Relaxed structures: Fe(110) on TiO2(100) (rutile structure)

The metal film is strained to fit the substrate, and the learned potential PET-MAD placed it. DFT then relaxed the substrate's upper half and the film's two nearest planes, with the rest of the film rigid.

The substrate's slab alone (40 O and 20 Ti atoms), relaxed in r2SCAN+rVV10:
60
Lattice="-4.5833 -5.9037 0 9.1667 -2.9518 0 0 0 26.7927" pbc="T T F"
O -2.968 -5.904 5.5
O 1.616 -5.904 5.5
O 6.199 -5.904 5.5
O 1.616 -2.952 5.5
O 6.199 -2.952 5.5
Ti 2.113 -7.379 6.474
Ti -2.47 -4.427 6.474
Ti 2.113 -4.427 6.474
Ti 6.697 -4.427 6.474
Ti 2.113 -1.476 6.474
O -1.281 -5.904 7.274
O 3.303 -5.904 7.274
O -1.281 -2.952 7.274
O 3.303 -2.952 7.274
O 7.886 -2.952 7.274
O 0.923 -7.38 7.854
O 5.506 -7.38 7.854
O 0.923 -4.428 7.854
O 5.506 -4.428 7.854
O 0.923 -1.476 7.854
Ti -0.134 -5.903 8.718
Ti 4.449 -5.903 8.718
Ti -0.134 -2.951 8.718
Ti 4.449 -2.951 8.718
Ti 9.033 -2.951 8.718
O 3.686 -7.38 9.639
O -0.897 -4.428 9.639
O 3.686 -4.428 9.639
O -0.897 -1.476 9.639
O 3.686 -1.476 9.639
O -3.198 -5.904 10.172
O 1.385 -5.904 10.172
O 5.969 -5.904 10.172
O 1.385 -2.952 10.172
O 5.969 -2.952 10.172
Ti 2.163 -7.38 11.079
Ti -2.421 -4.428 11.079
Ti 2.163 -4.428 11.079
Ti 6.746 -4.428 11.079
Ti 2.163 -1.476 11.079
O -1.354 -5.904 11.932
O 3.23 -5.904 11.932
O -1.354 -2.952 11.932
O 3.23 -2.952 11.932
O 7.813 -2.952 11.932
O 1.026 -7.38 12.531
O 5.61 -7.38 12.531
O 1.026 -4.428 12.531
O 5.61 -4.428 12.531
O 1.026 -1.476 12.531
Ti -0.171 -5.904 13.32
Ti 4.413 -5.904 13.32
Ti -0.171 -2.952 13.32
Ti 4.413 -2.952 13.32
Ti 8.996 -2.952 13.32
O 3.909 -7.38 14.29
O -0.674 -4.428 14.29
O 3.909 -4.428 14.29
O -0.674 -1.476 14.29
O 3.909 -1.476 14.29

The strained film alone (48 Fe atoms), relaxed in r2SCAN+rVV10:
48
Lattice="-4.5833 -5.9037 0 9.1667 -2.9518 0 0 0 26.7927" pbc="T T F"
Fe 5.301 -7.651 16.379
Fe 3.009 -6.913 16.379
Fe 0.717 -6.175 16.379
Fe -1.575 -5.437 16.379
Fe 5.3 -5.191 16.379
Fe 3.009 -4.453 16.379
Fe 0.717 -3.715 16.379
Fe 7.592 -3.469 16.379
Fe -1.575 -2.977 16.379
Fe 5.3 -2.731 16.379
Fe 3.009 -1.993 16.379
Fe 0.717 -1.255 16.379
Fe 4.15 -8.508 18.387
Fe 1.859 -7.77 18.387
Fe -0.433 -7.032 18.387
Fe -2.725 -6.294 18.387
Fe 4.15 -6.048 18.387
Fe 1.859 -5.31 18.387
Fe -0.433 -4.572 18.387
Fe 6.442 -4.326 18.387
Fe -2.725 -3.834 18.387
Fe 4.15 -3.588 18.387
Fe 1.859 -2.85 18.387
Fe -0.433 -2.112 18.387
Fe 5.283 -7.632 20.422
Fe 2.991 -6.894 20.422
Fe 0.699 -6.156 20.422
Fe -1.592 -5.418 20.422
Fe 5.283 -5.172 20.422
Fe 2.991 -4.434 20.422
Fe 0.699 -3.696 20.422
Fe 7.575 -3.45 20.422
Fe -1.592 -2.958 20.422
Fe 5.283 -2.712 20.422
Fe 2.991 -1.974 20.422
Fe 0.699 -1.236 20.422
Fe 4.137 -8.492 22.441
Fe 1.845 -7.755 22.441
Fe -0.446 -7.017 22.441
Fe -2.738 -6.279 22.441
Fe 4.137 -6.033 22.441
Fe 1.845 -5.295 22.441
Fe -0.446 -4.557 22.441
Fe 6.429 -4.311 22.441
Fe -2.738 -3.819 22.441
Fe 4.137 -3.573 22.441
Fe 1.845 -2.835 22.441
Fe -0.446 -2.097 22.441
